Relaxed structures: P-3m1 CaMg2N2(0001) on I4/mmm Ca4As2O(001)

9 cells of CaMg2N2(0001) on 5 of Ca4As2O(001), with [1-100] along [1-10]; the film is strained by +5.0% and +1.0% in the plane and −1.7% along its normal. The learned potential PET-MAD placed the film on the substrate, for up to three pairs of terminations. DFT then relaxed up to 6 Å on each side of the interface, with the rest of the substrate held and the rest of the film rigid, and the same atoms of each slab alone.

The strained slab of P-3m1 CaMg2N2(0001) alone (27 Ca, 54 Mg and 54 N atoms), relaxed in r2SCAN+rVV10:
135
Lattice="4.5304 4.5304 0 -13.591 9.0607 0 0 0 30.24" pbc="T T F"
Mg -0.343 1.688 7.035
Mg -2.86 4.205 7.035
Mg 0.664 5.212 7.035
Mg -5.376 6.722 7.035
Mg -1.853 7.729 7.035
Mg -11.416 8.232 7.035
Mg -7.893 9.239 7.034
Mg -4.37 10.247 7.035
Mg -10.41 11.756 7.035
N -2.357 2.191 7.615
N 1.167 3.198 7.615
N -4.874 4.708 7.615
N -1.35 5.715 7.615
N -7.39 7.225 7.615
N -3.867 8.232 7.615
N -9.907 9.742 7.615
N -6.384 10.748 7.614
N -8.9 13.265 7.615
Ca -0.815 3.734 9.181
Ca 2.709 4.74 9.182
Ca -6.856 5.242 9.181
Ca -3.332 6.25 9.182
Ca 0.192 7.257 9.182
Ca -9.371 7.762 9.183
Ca -5.848 8.767 9.181
Ca -11.89 10.277 9.181
Ca -8.365 11.284 9.181
N -0.269 1.762 10.773
N -2.786 4.279 10.773
N 0.738 5.285 10.773
N -5.303 6.795 10.774
N -1.779 7.802 10.773
N -11.343 8.306 10.774
N -7.82 9.312 10.773
N -4.296 10.319 10.773
N -10.337 11.829 10.774
Mg -2.295 2.252 11.322
Mg 1.228 3.259 11.322
Mg -4.813 4.769 11.322
Mg -1.289 5.776 11.322
Mg -7.329 7.285 11.322
Mg -3.805 8.293 11.322
Mg -9.846 9.803 11.322
Mg -6.322 10.809 11.322
Mg -8.839 13.326 11.322
Mg -0.26 1.77 12.98
Mg -2.777 4.287 12.98
Mg 0.747 5.294 12.98
Mg -5.294 6.804 12.98
Mg -1.77 7.811 12.98
Mg -11.334 8.314 12.98
Mg -7.811 9.321 12.98
Mg -4.287 10.328 12.98
Mg -10.327 11.838 12.98
N -2.289 2.259 13.53
N 1.235 3.266 13.53
N -4.806 4.776 13.53
N -1.282 5.783 13.53
N -7.323 7.293 13.53
N -3.799 8.3 13.53
N -9.839 9.81 13.53
N -6.316 10.816 13.53
N -8.833 13.333 13.53
Ca -0.767 3.779 15.12
Ca 2.756 4.786 15.12
Ca -6.808 5.289 15.12
Ca -3.284 6.296 15.12
Ca 0.24 7.303 15.12
Ca -9.324 7.806 15.12
Ca -5.801 8.813 15.12
Ca -11.841 10.323 15.12
Ca -8.318 11.33 15.12
N -0.252 1.778 16.711
N -2.769 4.295 16.711
N 0.755 5.302 16.711
N -5.286 6.812 16.711
N -1.762 7.819 16.711
N -11.326 8.322 16.711
N -7.803 9.329 16.711
N -4.279 10.336 16.711
N -10.32 11.846 16.711
Mg -2.281 2.266 17.261
Mg 1.243 3.273 17.261
Mg -4.798 4.783 17.261
Mg -1.274 5.79 17.261
Mg -7.314 7.3 17.261
Mg -3.791 8.307 17.261
Mg -9.831 9.817 17.261
Mg -6.308 10.823 17.261
Mg -8.825 13.34 17.261
Mg -0.243 1.785 18.914
Mg -2.76 4.302 18.914
Mg 0.763 5.309 18.914
Mg -5.277 6.819 18.914
Mg -1.753 7.826 18.914
Mg -11.318 8.329 18.914
Mg -7.794 9.336 18.914
Mg -4.27 10.343 18.914
Mg -10.311 11.853 18.914
N -2.273 2.273 19.451
N 1.251 3.28 19.451
N -4.79 4.79 19.451
N -1.266 5.797 19.451
N -7.306 7.307 19.451
N -3.783 8.314 19.451
N -9.823 9.824 19.451
N -6.3 10.831 19.451
N -8.816 13.347 19.451
Ca -0.714 3.828 21.051
Ca 2.809 4.835 21.051
Ca -6.755 5.338 21.051
Ca -3.231 6.345 21.051
Ca 0.292 7.351 21.051
Ca -9.272 7.855 21.051
Ca -5.748 8.862 21.051
Ca -11.789 10.372 21.051
Ca -8.265 11.379 21.051
N -0.181 1.847 22.633
N -2.698 4.363 22.633
N 0.826 5.37 22.633
N -8.738 5.874 22.633
N -5.215 6.88 22.633
N -1.691 7.887 22.633
N -11.255 8.39 22.633
N -7.732 9.397 22.633
N -10.249 11.914 22.633
Mg -2.197 2.348 23.201
Mg 1.326 3.355 23.201
Mg -4.714 4.865 23.201
Mg -1.191 5.872 23.201
Mg -7.231 7.382 23.201
Mg -3.707 8.389 23.201
Mg -13.272 8.892 23.201
Mg -9.748 9.899 23.201
Mg -6.224 10.905 23.201
